Relaxed surfaces of YRu5Al7 (Imm2)

Miller indices refer to the conventional cell with roughly a = 5.3 Å, b = 8.8 Å, c = 8.8 Å. A slab's termination, or an adsorbate's site, needn't be the most stable one. Unless it was free, the lattice is the bulk crystal's, which may come from another functional.

A (001) slab (21 Al, 15 Ru and 3 Y atoms), relaxed in PBEsol with the first 13 atoms held:
39
Lattice="5.3622 0 0 0 8.8019 0 0 0 26.7592" pbc="T T F"
Al 2.681 4.401 11.897
Ru 2.681 0 12.554
Ru 1.31 2.274 12.682
Ru 4.052 2.274 12.682
Ru 1.31 6.528 12.682
Ru 4.052 6.528 12.682
Al 0 4.401 12.892
Al 0 0 13.45
Al 2.681 1.401 14.722
Al 2.681 7.401 14.722
Y 2.681 4.401 14.815
Al 0 2.573 14.862
Al 0 6.229 14.862
Al 0 0 7.669
Al 2.681 0 8.226
Al 2.681 4.401 8.422
Ru 1.324 2.105 8.52
Ru 4.039 2.105 8.52
Ru 0 4.401 8.542
Ru 1.324 6.697 8.52
Ru 4.039 6.697 8.52
Al 0 2.984 10.546
Al 0 5.818 10.546
Y 0 0 10.552
Al 2.681 1.715 10.59
Al 2.681 7.087 10.59
Al 0 0 16.131
Ru 0 4.401 16.716
Ru 1.376 2.129 16.918
Ru 3.986 2.129 16.918
Ru 1.376 6.673 16.918
Ru 3.986 6.673 16.918
Al 2.681 0 17.196
Al 2.681 4.401 17.744
Al 0 3.066 18.902
Al 0 5.736 18.902
Y 0 0 19.01
Al 2.681 1.922 19.116
Al 2.681 6.88 19.116

A (001) slab (42 Al, 30 Ru and 6 Y atoms), relaxed in PBEsol with the first 36 atoms held:
78
Lattice="10.3067 0 0 4.7272 9.1586 0 0 0 28.0409" pbc="T T F"
Al 7.715 1.561 11.897
Al 10.108 3.018 11.897
Al 4.926 6.14 11.897
Al 7.318 7.598 11.897
Y 5.153 0 11.989
Al 2.198 1.339 12.037
Al 5.319 3.24 12.037
Y 2.364 4.579 11.989
Al 9.715 5.918 12.037
Al 12.836 7.82 12.037
Al 0 0 13.319
Al 7.517 4.579 13.319
Ru 3.758 2.29 13.975
Ru 11.275 6.869 13.975
Ru 7.777 0.064 14.103
Ru 6.414 2.302 14.103
Ru 11.41 2.278 14.103
Ru 10.047 4.515 14.103
Ru 4.987 4.644 14.103
Ru 3.624 6.881 14.103
Ru 8.62 6.857 14.103
Ru 7.257 9.094 14.103
Al 8.912 2.29 14.314
Al 6.122 6.869 14.314
Al 5.153 0 14.872
Al 2.364 4.579 14.872
Al 2.562 1.561 16.144
Al 4.955 3.018 16.144
Al 10.079 6.14 16.144
Al 12.472 7.598 16.144
Y 0 0 16.236
Y 7.517 4.579 16.236
Al 7.351 1.339 16.284
Al 10.473 3.24 16.284
Al 4.561 5.918 16.284
Al 7.683 7.82 16.284
Al 7.423 1.541 7.832
Al 2.56 1.558 7.759
Al 4.957 3.021 7.759
Al 10.4 3.038 7.832
Al 4.782 5.892 7.824
Al 7.462 7.846 7.824
Y 7.666 4.666 7.867
Y 14.884 9.072 7.867
Al 5.12 0.058 9.05
Al 2.397 4.521 9.05
Al 11.275 6.869 9.511
Ru 8.912 2.29 9.768
Ru 10.137 4.669 9.798
Ru 6.122 6.869 9.769
Ru 8.795 6.868 9.792
Ru 13.756 6.87 9.792
Ru 12.414 9.069 9.798
Ru 2.634 0.054 9.914
Ru 1.26 2.311 9.919
Ru 6.257 2.269 9.919
Ru 4.883 4.525 9.914
Al 3.758 2.29 10.108
Al 0.018 0.015 10.68
Al 7.499 4.565 10.68
Ru 6.122 6.869 18.057
Ru 8.912 2.29 18.216
Al 2.367 4.581 18.214
Al 9.877 9.157 18.214
Ru 2.555 0.138 18.294
Ru 1.19 2.251 18.275
Ru 6.327 2.328 18.275
Ru 4.962 4.441 18.294
Ru 10.064 4.608 18.27
Ru 8.811 6.788 18.297
Ru 13.739 6.95 18.297
Ru 12.487 9.13 18.27
Al 3.758 2.29 18.742
Al 11.275 6.869 18.746
Al 7.499 4.608 19.105
Al 4.745 9.13 19.105
Al 4.911 6.13 20.106
Al 7.333 7.608 20.106

A (101) slab (21 Al, 15 Ru and 3 Y atoms), relaxed in PBEsol with the first 13 atoms held:
39
Lattice="6.6778 0 0 -0.877 6.62 0 0 0 27.6826" pbc="T T F"
Al 4.388 2.006 12.184
Al 0.966 5.005 12.482
Ru 2.326 0.985 13.179
Al 0.168 2.283 13.236
Ru 5.13 4.184 13.179
Al 3.56 6.154 13.236
Al 2.679 3.504 13.92
Ru -0.681 6.448 14.271
Al -0.225 4.186 15.428
Al 1.622 6.293 15.428
Ru 1.225 1.949 15.498
Y 4.535 1.878 15.478
Ru 4.029 5.149 15.498
Al 6.424 0.223 7.633
Al 2.858 3.348 8.203
Al 2.393 0.343 8.628
Al 5.775 4.203 8.628
Ru 0.692 2.129 8.726
Ru 3.781 5.654 8.726
Al 4.808 1.639 9.374
Ru 1.437 4.592 9.816
Ru 3.385 0.068 10.927
Al 1.92 2.283 10.942
Ru 6.178 3.255 10.927
Al 3.79 4.417 10.942
Y -0.868 6.612 10.925
Al 2.224 3.903 16.721
Al 6.365 0.274 17.025
Al 2.306 1.423 17.735
Ru 0.183 2.871 17.732
Al 4.693 4.147 17.735
Ru 2.979 6.062 17.732
Al 0.534 5.383 18.554
Ru 4.73 1.707 18.922
Al 0.438 1.403 19.828
Al 4.467 6.001 19.828
Ru 2.741 0.378 19.931
Y 2.565 3.604 19.93
Ru 5.786 3.853 19.931

A (103) slab (35 Al, 25 Ru and 5 Y atoms), relaxed in PBEsol with the first 23 atoms held:
65
Lattice="8.8019 0 0 -4.401 9.0956 0 0 0 27.0655" pbc="T T F"
Al 0 1.355 11.323
Y 4.401 4.347 11.4
Al 0 7.355 11.445
Ru -2.274 8.872 11.377
Ru 2.274 8.872 11.377
Ru 4.401 1.049 11.904
Ru 2.127 2.202 12.657
Ru 6.675 2.202 12.657
Al -2.573 6.696 12.694
Al 2.573 6.696 12.694
Al 0 3.262 13.455
Al 3 0.036 13.822
Al 5.802 0.036 13.822
Al 0 6.097 13.827
Al 4.401 3.001 13.949
Ru -2.127 4.518 13.881
Ru 2.127 4.518 13.881
Y 4.401 9.089 13.904
Ru 4.401 5.79 14.408
Al 1.828 2.342 15.197
Al 6.974 2.342 15.197
Ru -2.127 6.943 15.161
Ru 2.127 6.943 15.161
Al -1.564 6.295 7.816
Al 1.564 6.295 7.816
Ru 2.185 1.688 7.886
Ru 6.617 1.688 7.886
Al 4.401 2.884 7.935
Al 0 2.936 8.5
Al 4.401 5.685 8.822
Y 0 8.891 8.789
Ru 2.358 4.102 8.852
Ru 6.444 4.102 8.852
Al -2.996 8.674 8.879
Al 2.996 8.674 8.879
Ru 0 5.285 9.466
Al 2.682 1.973 10.208
Al 6.119 1.973 10.208
Ru -2.269 6.532 10.194
Ru 2.269 6.532 10.194
Al 4.401 7.6 10.968
Al -1.422 4.35 11.315
Al 1.422 4.35 11.315
Al 0 7.914 15.993
Ru 2.308 0.143 16.349
Ru 6.494 0.143 16.349
Al 4.401 1.76 16.35
Al 3.016 4.727 16.302
Al 5.786 4.727 16.302
Y 0 4.752 16.421
Al 4.401 7.77 16.47
Ru 0 1.465 16.78
Al -1.936 7.114 17.742
Al 1.936 7.114 17.742
Ru 2.284 2.547 17.769
Ru 6.518 2.547 17.769
Al 1.329 0.396 18.672
Al 7.473 0.396 18.672
Ru -2.176 4.854 18.654
Ru 2.176 4.854 18.654
Al 4.401 6.093 18.735
Y 4.401 0.171 18.787
Al 4.401 3.461 18.756
Al 0 3.159 18.872
Ru 0 5.969 18.979
